Relaxed structures from a DFT study of F at the Σ9 (221)[1-10] symmetric tilt grain boundary in fcc Cu

They can include metastable forms and reference structures, such as a clean host or a free molecule. Learned potentials proposed many of the starting structures, and made any amorphous part.

A periodic cell (Cu159F), relaxed in r2SCAN with the first 24 atoms held:
160
Lattice="5.0567 7.5851 0 -5.0567 7.5851 0 0 0 24.3459" pbc="T T T"
Cu 0 0.867 0.545
Cu -2.528 8.452 0.545
Cu 0 8.452 0.545
Cu 2.528 8.452 0.545
Cu -1.264 2.915 1.049
Cu 1.264 2.915 1.049
Cu -1.264 10.5 1.049
Cu 1.264 10.5 1.049
Cu -2.529 5.087 1.557
Cu 0 5.087 1.557
Cu 2.529 5.087 1.557
Cu 0 12.672 1.557
Cu -3.793 8.88 22.789
Cu -1.264 8.88 22.789
Cu 1.264 8.88 22.789
Cu 3.793 8.88 22.789
Cu -2.529 6.708 23.297
Cu 0 6.707 23.297
Cu 2.529 6.708 23.297
Cu 0 14.293 23.297
Cu -1.264 4.66 23.801
Cu 1.264 4.66 23.801
Cu -1.264 12.245 23.801
Cu 1.264 12.245 23.801
Cu -3.789 7.141 2.215
Cu -1.261 7.142 2.224
Cu 1.267 7.141 2.216
Cu 3.796 7.141 2.215
Cu 0.008 1.674 2.858
Cu -2.522 9.261 2.86
Cu 0.006 9.26 2.86
Cu 2.535 9.259 2.858
Cu -1.257 3.81 3.384
Cu 1.273 3.808 3.387
Cu -1.257 11.392 3.391
Cu 1.27 11.392 3.386
Cu -2.522 5.898 3.992
Cu 0.01 5.899 3.991
Cu 2.539 5.9 3.988
Cu 0.008 13.484 3.988
Cu -3.782 7.992 4.616
Cu -1.252 7.99 4.62
Cu 1.28 7.992 4.616
Cu 3.806 7.993 4.617
Cu 0.013 2.537 5.189
Cu -2.516 10.119 5.2
Cu 0.017 10.117 5.2
Cu 2.545 10.122 5.189
Cu -1.249 4.644 5.776
Cu 1.277 4.647 5.772
Cu -1.249 12.226 5.782
Cu 1.281 12.23 5.772
Cu -2.515 6.732 6.405
Cu 0.023 6.733 6.405
Cu 2.551 6.734 6.396
Cu 0.015 14.319 6.396
Cu -3.778 8.841 6.98
Cu -1.246 8.809 6.951
Cu 1.289 8.84 6.979
Cu 3.813 8.843 6.975
Cu -2.537 10.997 7.547
Cu 0.05 10.997 7.548
Cu 0.019 3.384 7.557
Cu 2.551 10.967 7.556
Cu -1.241 5.479 8.187
Cu 1.295 5.476 8.189
Cu -1.241 13.076 8.195
Cu 1.28 13.06 8.189
Cu -2.522 7.547 8.795
Cu 0.041 7.549 8.795
Cu -5.031 7.586 8.785
Cu 2.55 7.585 8.784
F -1.23 9.761 8.944
Cu -1.239 2.123 9.317
Cu 1.275 2.124 9.327
Cu 1.305 9.708 9.328
Cu -2.501 4.239 9.963
Cu 0.028 4.239 9.964
Cu 2.546 4.278 9.996
Cu 0.039 11.864 9.996
Cu -3.756 6.312 10.619
Cu -1.236 6.307 10.612
Cu 1.285 6.311 10.619
Cu 3.821 6.312 10.613
Cu 0.032 0.884 11.134
Cu -2.502 8.46 11.145
Cu 0.039 8.459 11.149
Cu 2.562 8.468 11.133
Cu -1.232 2.93 11.633
Cu 1.306 2.922 11.626
Cu -1.232 10.486 11.579
Cu 1.288 10.508 11.626
Cu -2.503 6.705 12.719
Cu 0.017 6.703 12.72
Cu 2.551 6.71 12.719
Cu 0.02 14.296 12.718
Cu -1.244 4.659 13.233
Cu 1.282 4.663 13.221
Cu -1.243 12.234 13.187
Cu 1.289 12.249 13.221
Cu 0.026 2.484 13.73
Cu -2.501 10.064 13.71
Cu 0.024 10.064 13.71
Cu 2.553 10.07 13.73
Cu -3.774 8.015 14.395
Cu -1.243 8.015 14.394
Cu 1.287 8.014 14.394
Cu 3.813 8.018 14.392
Cu -2.511 5.901 15.035
Cu 0.019 5.9 15.035
Cu 2.552 5.893 15.026
Cu 0.014 13.479 15.026
Cu -1.246 11.345 15.539
Cu -1.246 3.763 15.563
Cu 1.285 3.761 15.551
Cu 1.281 11.347 15.551
Cu 0.017 1.673 16.165
Cu -2.511 9.259 16.156
Cu 0.017 9.259 16.157
Cu 2.546 9.258 16.165
Cu -3.78 7.166 16.793
Cu -1.25 7.167 16.797
Cu 1.281 7.165 16.794
Cu 3.807 7.166 16.791
Cu -2.516 5.04 17.363
Cu 0.015 5.04 17.363
Cu 2.544 5.038 17.359
Cu 0.013 12.623 17.358
Cu -1.251 2.932 17.949
Cu 1.277 2.932 17.943
Cu -1.251 10.519 17.94
Cu 1.277 10.517 17.943
Cu 0.011 0.845 18.572
Cu -2.519 8.432 18.569
Cu 0.011 8.432 18.569
Cu 2.54 8.43 18.572
Cu -3.783 6.323 19.154
Cu -1.255 6.323 19.155
Cu 1.275 6.324 19.154
Cu 3.803 6.322 19.151
Cu -2.52 4.196 19.724
Cu 0.009 4.196 19.724
Cu 2.538 4.195 19.722
Cu 0.01 11.781 19.721
Cu -1.259 2.105 20.357
Cu 1.27 2.106 20.356
Cu -1.258 9.691 20.354
Cu 1.27 9.69 20.356
Cu 0.005 0.013 20.96
Cu -2.523 7.6 20.96
Cu 0.005 7.601 20.96
Cu 2.534 7.599 20.961
Cu -1.26 5.464 21.486
Cu 1.269 5.465 21.485
Cu -1.26 13.049 21.483
Cu 1.269 13.049 21.485
Cu 0.002 3.348 22.128
Cu -2.526 10.933 22.128
Cu 0.002 10.933 22.127
Cu 2.53 10.933 22.128

A periodic cell (Cu159F), relaxed in r2SCAN with the first 24 atoms held:
160
Lattice="5.0567 7.5851 0 -5.0567 7.5851 0 0 0 24.3459" pbc="T T T"
Cu 0 0.867 0.545
Cu -2.528 8.452 0.545
Cu 0 8.452 0.545
Cu 2.528 8.452 0.545
Cu -1.264 2.915 1.049
Cu 1.264 2.915 1.049
Cu -1.264 10.5 1.049
Cu 1.264 10.5 1.049
Cu -2.529 5.087 1.557
Cu 0 5.087 1.557
Cu 2.529 5.087 1.557
Cu 0 12.672 1.557
Cu -3.793 8.88 22.789
Cu -1.264 8.88 22.789
Cu 1.264 8.88 22.789
Cu 3.793 8.88 22.789
Cu -2.529 6.708 23.297
Cu 0 6.707 23.297
Cu 2.529 6.708 23.297
Cu 0 14.293 23.297
Cu -1.264 4.66 23.801
Cu 1.264 4.66 23.801
Cu -1.264 12.245 23.801
Cu 1.264 12.245 23.801
Cu -3.789 7.137 2.218
Cu -1.262 7.137 2.219
Cu 1.268 7.136 2.215
Cu 3.796 7.135 2.214
Cu 0.008 1.664 2.86
Cu -2.521 9.25 2.86
Cu 0.007 9.248 2.861
Cu 2.537 9.249 2.858
Cu -1.256 3.796 3.386
Cu 1.273 3.794 3.385
Cu -1.257 11.378 3.386
Cu 1.272 11.38 3.386
Cu -2.52 5.883 3.988
Cu 0.01 5.883 3.986
Cu 2.538 5.883 3.985
Cu 0.008 13.467 3.985
Cu -3.779 7.97 4.622
Cu -1.254 7.97 4.622
Cu 1.277 7.97 4.615
Cu 3.805 7.97 4.615
Cu 0.016 2.51 5.193
Cu -2.515 10.092 5.195
Cu 0.012 10.094 5.192
Cu 2.543 10.096 5.189
Cu -1.251 4.618 5.773
Cu 1.282 4.615 5.771
Cu -1.251 12.199 5.77
Cu 1.28 12.202 5.772
Cu -2.51 6.695 6.409
Cu 0.019 6.698 6.394
Cu 2.548 6.699 6.393
Cu 0.017 14.282 6.393
Cu -3.771 8.798 6.983
Cu -1.249 8.796 6.985
Cu 1.283 8.803 6.974
Cu 3.813 8.803 6.974
Cu 0.017 3.353 7.543
Cu 0.024 10.935 7.543
Cu -2.507 10.932 7.553
Cu 2.548 10.931 7.551
Cu -1.241 5.43 8.195
Cu 1.288 5.436 8.182
Cu -1.241 13.021 8.181
Cu 1.287 13.013 8.194
Cu -2.505 7.517 8.833
Cu 0.01 7.517 8.778
Cu 2.554 7.522 8.774
Cu 0.039 15.1 8.778
Cu -1.235 2.075 9.302
Cu 1.294 2.07 9.288
Cu -1.243 9.653 9.291
Cu 1.287 9.66 9.302
Cu -2.5 4.172 9.966
Cu 0.049 4.161 9.96
Cu 2.556 4.182 9.963
Cu 0.007 11.745 9.956
Cu -3.786 6.188 10.621
Cu -1.215 6.191 10.619
Cu 1.297 6.245 10.615
Cu 3.818 6.243 10.616
Cu 0.017 0.82 11.058
Cu 0.047 8.406 11.062
Cu 2.561 8.426 11.101
Cu -1.224 2.865 11.646
Cu 1.284 2.851 11.63
Cu -1.218 10.444 11.63
Cu 1.288 10.451 11.645
F -2.492 8.676 11.731
Cu -2.506 6.853 12.631
Cu 0.045 6.74 12.72
Cu 2.551 6.72 12.72
Cu 0.002 14.329 12.719
Cu -1.268 4.735 13.138
Cu 1.309 12.32 13.138
Cu 1.283 4.663 13.177
Cu -1.238 12.251 13.18
Cu 2.553 10.14 13.746
Cu 0.015 2.553 13.761
Cu 0.036 10.139 13.761
Cu -2.503 10.159 13.825
Cu -3.79 8.062 14.418
Cu -1.224 8.061 14.418
Cu 1.291 8.065 14.381
Cu 3.809 8.064 14.382
Cu 0.023 5.928 15.013
Cu 2.548 5.927 15.017
Cu -2.509 5.964 14.972
Cu 0.017 13.515 15.013
Cu -1.251 3.827 15.542
Cu 1.29 11.413 15.542
Cu 1.276 3.815 15.572
Cu -1.236 11.401 15.573
Cu 0.011 1.718 16.171
Cu -2.511 9.295 16.182
Cu 0.025 9.304 16.171
Cu 2.547 9.304 16.157
Cu -3.778 7.192 16.79
Cu -1.249 7.192 16.789
Cu 1.28 7.2 16.782
Cu 3.807 7.199 16.783
Cu -2.515 5.08 17.343
Cu 0.013 5.075 17.361
Cu 2.542 5.075 17.367
Cu 0.016 12.661 17.362
Cu -1.252 2.968 17.941
Cu 1.279 10.553 17.942
Cu 1.276 2.964 17.954
Cu -1.25 10.549 17.956
Cu 0.01 0.87 18.569
Cu -2.518 8.453 18.571
Cu 0.011 8.455 18.569
Cu 2.539 8.458 18.565
Cu -3.782 6.345 19.154
Cu -1.254 6.345 19.153
Cu 1.275 6.348 19.152
Cu 3.803 6.348 19.152
Cu -2.519 4.219 19.716
Cu 0.008 4.218 19.725
Cu 2.537 4.217 19.729
Cu 0.01 11.803 19.725
Cu -1.258 2.122 20.352
Cu 1.27 2.121 20.357
Cu -1.258 9.705 20.357
Cu 1.27 9.707 20.352
Cu 0.006 0.027 20.96
Cu -2.523 7.612 20.96
Cu 0.006 7.613 20.96
Cu 2.534 7.614 20.959
Cu -1.261 5.475 21.486
Cu 1.269 5.475 21.485
Cu -1.259 13.061 21.485
Cu 1.269 13.06 21.486
Cu 0.002 3.353 22.128
Cu -2.526 10.938 22.13
Cu 0.003 10.938 22.128
Cu 2.53 10.94 22.124

A periodic cell (Cu159F), relaxed in r2SCAN with the first 24 atoms held:
160
Lattice="5.0567 7.5851 0 -5.0567 7.5851 0 0 0 24.3459" pbc="T T T"
Cu 0 0.867 0.545
Cu -2.528 8.452 0.545
Cu 0 8.452 0.545
Cu 2.528 8.452 0.545
Cu -1.264 2.915 1.049
Cu 1.264 2.915 1.049
Cu -1.264 10.5 1.049
Cu 1.264 10.5 1.049
Cu -2.529 5.087 1.557
Cu 0 5.087 1.557
Cu 2.529 5.087 1.557
Cu 0 12.672 1.557
Cu -3.793 8.88 22.789
Cu -1.264 8.88 22.789
Cu 1.264 8.88 22.789
Cu 3.793 8.88 22.789
Cu -2.529 6.708 23.297
Cu 0 6.707 23.297
Cu 2.529 6.708 23.297
Cu 0 14.293 23.297
Cu -1.264 4.66 23.801
Cu 1.264 4.66 23.801
Cu -1.264 12.245 23.801
Cu 1.264 12.245 23.801
Cu -3.79 7.141 2.216
Cu -1.261 7.142 2.219
Cu 1.268 7.142 2.218
Cu 3.796 7.141 2.218
Cu 0.006 1.673 2.859
Cu -2.522 9.26 2.861
Cu 0.006 9.26 2.861
Cu 2.535 9.258 2.859
Cu -1.257 3.81 3.382
Cu 1.271 3.809 3.386
Cu -1.257 11.395 3.388
Cu 1.271 11.394 3.385
Cu -2.522 5.9 3.988
Cu 0.009 5.901 3.988
Cu 2.538 5.899 3.992
Cu 0.008 13.483 3.991
Cu -3.782 7.99 4.619
Cu -1.254 7.991 4.62
Cu 1.276 7.99 4.62
Cu 3.804 7.989 4.62
Cu 0.012 2.535 5.186
Cu -2.515 10.121 5.195
Cu 0.012 10.121 5.195
Cu 2.542 10.121 5.187
Cu -1.251 4.644 5.768
Cu 1.279 4.642 5.775
Cu -1.25 12.226 5.783
Cu 1.277 12.226 5.774
Cu -2.513 6.728 6.398
Cu 0.017 6.73 6.399
Cu 2.547 6.726 6.403
Cu 0.015 14.31 6.403
Cu -3.779 8.84 6.976
Cu -1.247 8.839 6.977
Cu 1.286 8.84 6.976
Cu 3.812 8.838 6.976
Cu 0.017 3.382 7.545
Cu 2.551 10.966 7.545
Cu -2.511 10.97 7.564
Cu 0.021 10.969 7.564
Cu -1.243 5.471 8.182
Cu 1.288 5.473 8.186
Cu -1.242 13.047 8.203
Cu 1.283 13.055 8.186
Cu -5.035 7.563 8.782
Cu -2.505 7.567 8.774
Cu 0.022 7.568 8.777
Cu 2.554 7.564 8.782
Cu -1.239 2.112 9.303
Cu 1.292 2.123 9.31
Cu -1.239 9.722 9.309
Cu 1.286 9.709 9.31
Cu -2.501 4.23 9.946
Cu 0.027 4.231 9.948
Cu 2.562 4.219 9.995
Cu 0.02 11.801 9.998
Cu -3.764 6.276 10.616
Cu -1.236 6.287 10.614
Cu 1.292 6.279 10.616
Cu 3.82 6.272 10.616
Cu 0.025 0.865 11.117
Cu -2.531 8.438 11.063
Cu 0.066 8.444 11.07
Cu 2.567 8.45 11.116
Cu -1.232 2.915 11.626
Cu 1.242 2.925 11.628
Cu 1.35 10.51 11.627
F -1.253 9.867 12.094
Cu -2.503 6.717 12.716
Cu 0.016 6.717 12.716
Cu 2.552 6.699 12.708
Cu 0.018 14.284 12.709
Cu -1.244 12.188 13.005
Cu -1.244 4.667 13.221
Cu 1.283 4.664 13.216
Cu 1.285 12.249 13.215
Cu 0.012 2.492 13.741
Cu 2.562 10.079 13.74
Cu -2.561 10.099 13.806
Cu 0.077 10.1 13.798
Cu -3.779 8.008 14.39
Cu -1.244 8 14.439
Cu 1.289 8.009 14.388
Cu 3.813 8.016 14.388
Cu -2.513 5.898 15.034
Cu 0.02 5.899 15.034
Cu 2.561 5.876 14.998
Cu 0.003 13.459 14.998
Cu -1.246 11.36 15.522
Cu -1.247 3.769 15.566
Cu 1.277 3.77 15.567
Cu 1.287 11.356 15.566
Cu 0.014 1.672 16.168
Cu -2.514 9.258 16.174
Cu 0.019 9.259 16.172
Cu 2.549 9.257 16.168
Cu -3.785 7.158 16.785
Cu -1.25 7.16 16.811
Cu 1.285 7.159 16.785
Cu 3.807 7.156 16.778
Cu -2.517 5.039 17.368
Cu 0.015 5.04 17.367
Cu 2.544 5.038 17.355
Cu 0.011 12.623 17.356
Cu -1.252 10.521 17.942
Cu -1.251 2.932 17.952
Cu 1.275 2.933 17.952
Cu 1.279 10.518 17.952
Cu 0.009 0.841 18.569
Cu -2.522 8.428 18.572
Cu 0.013 8.429 18.571
Cu 2.541 8.426 18.57
Cu 3.802 6.32 19.148
Cu -3.784 6.321 19.154
Cu -1.255 6.32 19.161
Cu 1.275 6.322 19.153
Cu -2.519 4.196 19.729
Cu 0.008 4.196 19.73
Cu 2.538 4.196 19.723
Cu 0.009 11.781 19.723
Cu -1.259 2.103 20.357
Cu 1.269 2.104 20.358
Cu -1.258 9.689 20.354
Cu 1.271 9.689 20.358
Cu 0.005 0.012 20.959
Cu -2.524 7.6 20.961
Cu 0.005 7.6 20.96
Cu 2.534 7.597 20.96
Cu -1.261 5.465 21.49
Cu 1.27 5.465 21.485
Cu 1.268 13.049 21.486
Cu -1.259 13.05 21.484
Cu 0.002 3.348 22.13
Cu -2.526 10.934 22.127
Cu 0.001 10.933 22.127
Cu 2.53 10.932 22.13

A slab (Cu160F), relaxed in r2SCAN with the first 24 atoms held:
161
Lattice="5.0567 7.5851 0 -5.0567 7.5851 0 0 0 36.21" pbc="T T F"
Cu -3.795 8.882 16.549
Cu -1.267 8.882 16.549
Cu 1.262 8.882 16.549
Cu 3.79 8.882 16.549
Cu -2.531 6.708 17.066
Cu -0.002 6.707 17.066
Cu 2.526 6.708 17.066
Cu -0.002 14.293 17.066
Cu -1.267 4.665 17.564
Cu 1.262 4.665 17.564
Cu -1.267 12.25 17.564
Cu 1.262 12.25 17.564
Cu -0.002 0.872 18.65
Cu -2.531 8.457 18.65
Cu -0.002 8.457 18.65
Cu 2.526 8.457 18.65
Cu -1.267 2.915 19.148
Cu 1.262 2.915 19.148
Cu -1.267 10.5 19.148
Cu 1.262 10.5 19.148
Cu -2.531 5.089 19.665
Cu -0.002 5.089 19.665
Cu 2.526 5.089 19.665
Cu -0.002 12.674 19.665
Cu -2.524 6.703 6.479
Cu 0.004 6.703 6.479
Cu 2.533 6.703 6.48
Cu 0.004 14.288 6.479
Cu -1.26 4.632 6.99
Cu 1.268 4.632 6.99
Cu -1.26 12.217 6.991
Cu 1.268 12.217 6.99
Cu 0.004 2.546 7.543
Cu -2.524 10.131 7.543
Cu 0.004 10.131 7.544
Cu 2.533 10.131 7.543
Cu -3.788 8.057 8.106
Cu -1.26 8.057 8.106
Cu 1.269 8.057 8.106
Cu 3.797 8.057 8.106
Cu -2.524 5.92 8.774
Cu 0.005 5.92 8.774
Cu 2.533 5.92 8.774
Cu 0.005 13.505 8.774
Cu -1.26 3.786 9.338
Cu 1.268 3.786 9.338
Cu -1.26 11.371 9.338
Cu 1.268 11.371 9.338
Cu 0.004 1.678 9.927
Cu -2.524 9.263 9.926
Cu 0.004 9.263 9.926
Cu 2.533 9.263 9.926
Cu -3.79 7.176 10.536
Cu -1.261 7.176 10.536
Cu 1.267 7.176 10.536
Cu 3.796 7.176 10.536
Cu -2.526 5.057 11.121
Cu 0.002 5.057 11.121
Cu 2.53 5.056 11.121
Cu 0.002 12.642 11.121
Cu -1.262 2.942 11.71
Cu 1.266 2.942 11.71
Cu -1.262 10.527 11.711
Cu 1.266 10.527 11.711
Cu 0.002 0.849 12.33
Cu -2.527 8.434 12.329
Cu 0.002 8.435 12.33
Cu 2.53 8.434 12.329
Cu -3.791 6.331 12.911
Cu -1.262 6.331 12.911
Cu 1.266 6.331 12.911
Cu 3.794 6.331 12.911
Cu -2.528 4.204 13.486
Cu 0.001 4.204 13.486
Cu 2.529 4.204 13.486
Cu 0.001 11.789 13.487
Cu -1.264 2.11 14.117
Cu 1.265 2.11 14.117
Cu -1.264 9.695 14.117
Cu 1.265 9.694 14.117
Cu 0 0.018 14.721
Cu -2.529 7.603 14.721
Cu 0 7.603 14.721
Cu 2.528 7.603 14.721
Cu -1.265 5.471 15.246
Cu 1.264 5.471 15.246
Cu -1.265 13.057 15.247
Cu 1.263 13.056 15.246
Cu -0.001 3.353 15.889
Cu -2.529 10.938 15.89
Cu 0 10.938 15.89
Cu 2.528 10.938 15.889
Cu -3.793 7.146 20.327
Cu -1.265 7.145 20.326
Cu 1.264 7.145 20.326
Cu 3.792 7.145 20.326
Cu 0 1.677 20.968
Cu -2.528 9.261 20.967
Cu 0 9.262 20.967
Cu 2.529 9.261 20.966
Cu -1.264 3.808 21.493
Cu 1.265 3.808 21.493
Cu -1.263 11.393 21.492
Cu 1.264 11.393 21.492
Cu -2.527 5.899 22.096
Cu 0.001 5.898 22.096
Cu 2.53 5.899 22.096
Cu 0.001 13.486 22.096
Cu -3.791 7.995 22.733
Cu -1.263 7.994 22.728
Cu 1.267 7.994 22.727
Cu 3.795 7.995 22.733
Cu 0.003 2.534 23.304
Cu -2.526 10.12 23.3
Cu 0.003 10.119 23.302
Cu 2.532 10.12 23.3
Cu -1.261 4.636 23.886
Cu 1.266 4.636 23.886
Cu -1.26 12.223 23.882
Cu 1.266 12.223 23.882
Cu -2.525 6.73 24.5
Cu 0.003 6.73 24.499
Cu 2.532 6.73 24.5
Cu 0.004 14.317 24.508
Cu -1.262 8.845 25.091
Cu 1.27 8.845 25.091
Cu -3.787 8.85 25.104
Cu 3.795 8.85 25.104
Cu 0.005 3.369 25.681
Cu -2.523 10.961 25.674
Cu 0.005 10.965 25.676
Cu 2.533 10.961 25.674
Cu -1.26 5.463 26.282
Cu 1.272 5.463 26.282
Cu -1.261 13.049 26.284
Cu 1.274 13.049 26.284
Cu -5.051 7.582 26.873
Cu -2.524 7.575 26.869
Cu 0.006 7.57 26.869
Cu 2.536 7.575 26.868
Cu -1.254 9.704 27.433
Cu 1.267 9.703 27.433
Cu -1.263 2.142 27.483
Cu 1.275 2.142 27.484
Cu -2.518 4.245 28.109
Cu 2.531 4.245 28.108
Cu 0.006 4.252 28.082
Cu 0.007 11.848 28.091
Cu -3.781 6.327 28.665
Cu -1.259 6.328 28.658
Cu 1.272 6.328 28.657
Cu 3.794 6.326 28.665
Cu 0.006 0.814 29.189
Cu -2.517 8.422 29.207
Cu 0.006 8.404 29.216
Cu 2.531 8.421 29.207
Cu -1.242 10.486 29.718
Cu 1.255 10.485 29.718
Cu -1.304 2.941 29.831
Cu 1.317 2.943 29.831
F 0.007 3.129 31.236

A slab (Cu160F), relaxed in r2SCAN with the first 24 atoms held:
161
Lattice="5.0567 7.5851 0 -5.0567 7.5851 0 0 0 36.21" pbc="T T F"
Cu -3.795 8.882 16.549
Cu -1.267 8.882 16.549
Cu 1.262 8.882 16.549
Cu 3.79 8.882 16.549
Cu -2.531 6.708 17.066
Cu -0.002 6.707 17.066
Cu 2.526 6.708 17.066
Cu -0.002 14.293 17.066
Cu -1.267 4.665 17.564
Cu 1.262 4.665 17.564
Cu -1.267 12.25 17.564
Cu 1.262 12.25 17.564
Cu -0.002 0.872 18.65
Cu -2.531 8.457 18.65
Cu -0.002 8.457 18.65
Cu 2.526 8.457 18.65
Cu -1.267 2.915 19.148
Cu 1.262 2.915 19.148
Cu -1.267 10.5 19.148
Cu 1.262 10.5 19.148
Cu -2.531 5.089 19.665
Cu -0.002 5.089 19.665
Cu 2.526 5.089 19.665
Cu -0.002 12.674 19.665
Cu -2.527 6.7 6.479
Cu 0.002 6.7 6.479
Cu 2.53 6.7 6.479
Cu 0.002 14.286 6.479
Cu -1.263 4.629 6.989
Cu 1.266 4.629 6.99
Cu -1.262 12.214 6.99
Cu 1.266 12.214 6.99
Cu 0.002 2.544 7.543
Cu -2.527 10.129 7.543
Cu 0.002 10.129 7.543
Cu 2.53 10.129 7.543
Cu -3.791 8.055 8.106
Cu -1.262 8.055 8.106
Cu 1.266 8.055 8.106
Cu 3.795 8.055 8.106
Cu -2.526 5.918 8.773
Cu 0.002 5.918 8.773
Cu 2.53 5.918 8.774
Cu 0.002 13.503 8.774
Cu -1.262 3.784 9.337
Cu 1.266 3.784 9.338
Cu -1.262 11.369 9.338
Cu 1.266 11.369 9.338
Cu 0.002 1.676 9.926
Cu -2.526 9.261 9.926
Cu 0.002 9.261 9.926
Cu 2.531 9.261 9.926
Cu -3.792 7.174 10.536
Cu -1.263 7.174 10.535
Cu 1.265 7.174 10.536
Cu 3.794 7.174 10.536
Cu -2.528 5.055 11.12
Cu 0 5.055 11.12
Cu 2.529 5.055 11.121
Cu 0 12.64 11.121
Cu -1.264 2.94 11.71
Cu 1.264 2.94 11.71
Cu -1.264 10.525 11.71
Cu 1.264 10.525 11.71
Cu 0 0.848 12.329
Cu -2.529 8.433 12.329
Cu -0.001 8.433 12.329
Cu 2.528 8.433 12.329
Cu -3.792 6.33 12.911
Cu -1.264 6.33 12.91
Cu 1.264 6.33 12.911
Cu 3.793 6.33 12.911
Cu -2.529 4.203 13.486
Cu 0 4.203 13.486
Cu 2.528 4.203 13.486
Cu 0 11.788 13.486
Cu -1.265 2.109 14.117
Cu 1.264 2.109 14.117
Cu -1.265 9.694 14.117
Cu 1.264 9.694 14.117
Cu -0.001 0.018 14.721
Cu -2.53 7.603 14.721
Cu -0.001 7.603 14.721
Cu 2.527 7.603 14.721
Cu -1.265 5.471 15.246
Cu 1.263 5.471 15.247
Cu -1.265 13.056 15.246
Cu 1.263 13.056 15.247
Cu -0.001 3.353 15.89
Cu -2.529 10.938 15.889
Cu -0.001 10.938 15.889
Cu 2.527 10.938 15.889
Cu -3.794 7.146 20.326
Cu -1.266 7.145 20.325
Cu 1.263 7.145 20.323
Cu 3.792 7.145 20.324
Cu -0.001 1.677 20.968
Cu -2.53 9.262 20.968
Cu -0.001 9.263 20.967
Cu 2.527 9.263 20.967
Cu -1.265 3.808 21.492
Cu 1.263 3.807 21.494
Cu -1.266 11.393 21.492
Cu 1.263 11.395 21.492
Cu -2.53 5.902 22.099
Cu -0.001 5.9 22.093
Cu 2.527 5.9 22.093
Cu 0 13.487 22.099
Cu -3.794 7.994 22.734
Cu -1.267 7.996 22.727
Cu 1.263 7.995 22.725
Cu 3.793 7.996 22.727
Cu 0 2.534 23.307
Cu -2.529 10.118 23.307
Cu -0.001 10.121 23.302
Cu 2.528 10.121 23.302
Cu -1.265 4.639 23.879
Cu 1.263 4.638 23.883
Cu -1.266 12.224 23.879
Cu 1.263 12.224 23.884
Cu -2.527 6.737 24.512
Cu -0.001 6.734 24.495
Cu 2.529 6.734 24.495
Cu -0.003 14.322 24.512
Cu -3.793 8.846 25.107
Cu -1.265 8.844 25.098
Cu 1.264 8.845 25.089
Cu 3.792 8.844 25.098
Cu 0.001 3.377 25.679
Cu -2.53 10.962 25.679
Cu -0.007 10.962 25.675
Cu 2.534 10.963 25.674
Cu -1.257 5.469 26.277
Cu 1.265 5.469 26.275
Cu -1.27 13.054 26.277
Cu 1.265 13.058 26.269
Cu 0 0 26.905
Cu -2.529 7.585 26.906
Cu 0.006 7.57 26.871
Cu 2.524 7.57 26.872
Cu 1.265 9.71 27.425
Cu -1.252 2.114 27.453
Cu 1.264 2.125 27.472
Cu -1.276 9.699 27.453
Cu -2.528 4.267 28.073
Cu 0.008 4.261 28.103
Cu 2.52 4.261 28.102
Cu 0 11.852 28.073
Cu -3.792 6.315 28.647
Cu -1.256 6.328 28.664
Cu 1.264 6.329 28.672
Cu 3.784 6.328 28.664
Cu 0.012 8.424 29.213
Cu 2.517 8.424 29.213
Cu -0.037 0.816 29.272
Cu -2.492 8.401 29.273
Cu -1.31 2.953 29.712
Cu -1.219 10.538 29.713
Cu 1.264 10.509 29.713
Cu 1.264 3.001 29.768
F -3.794 8.893 30.867
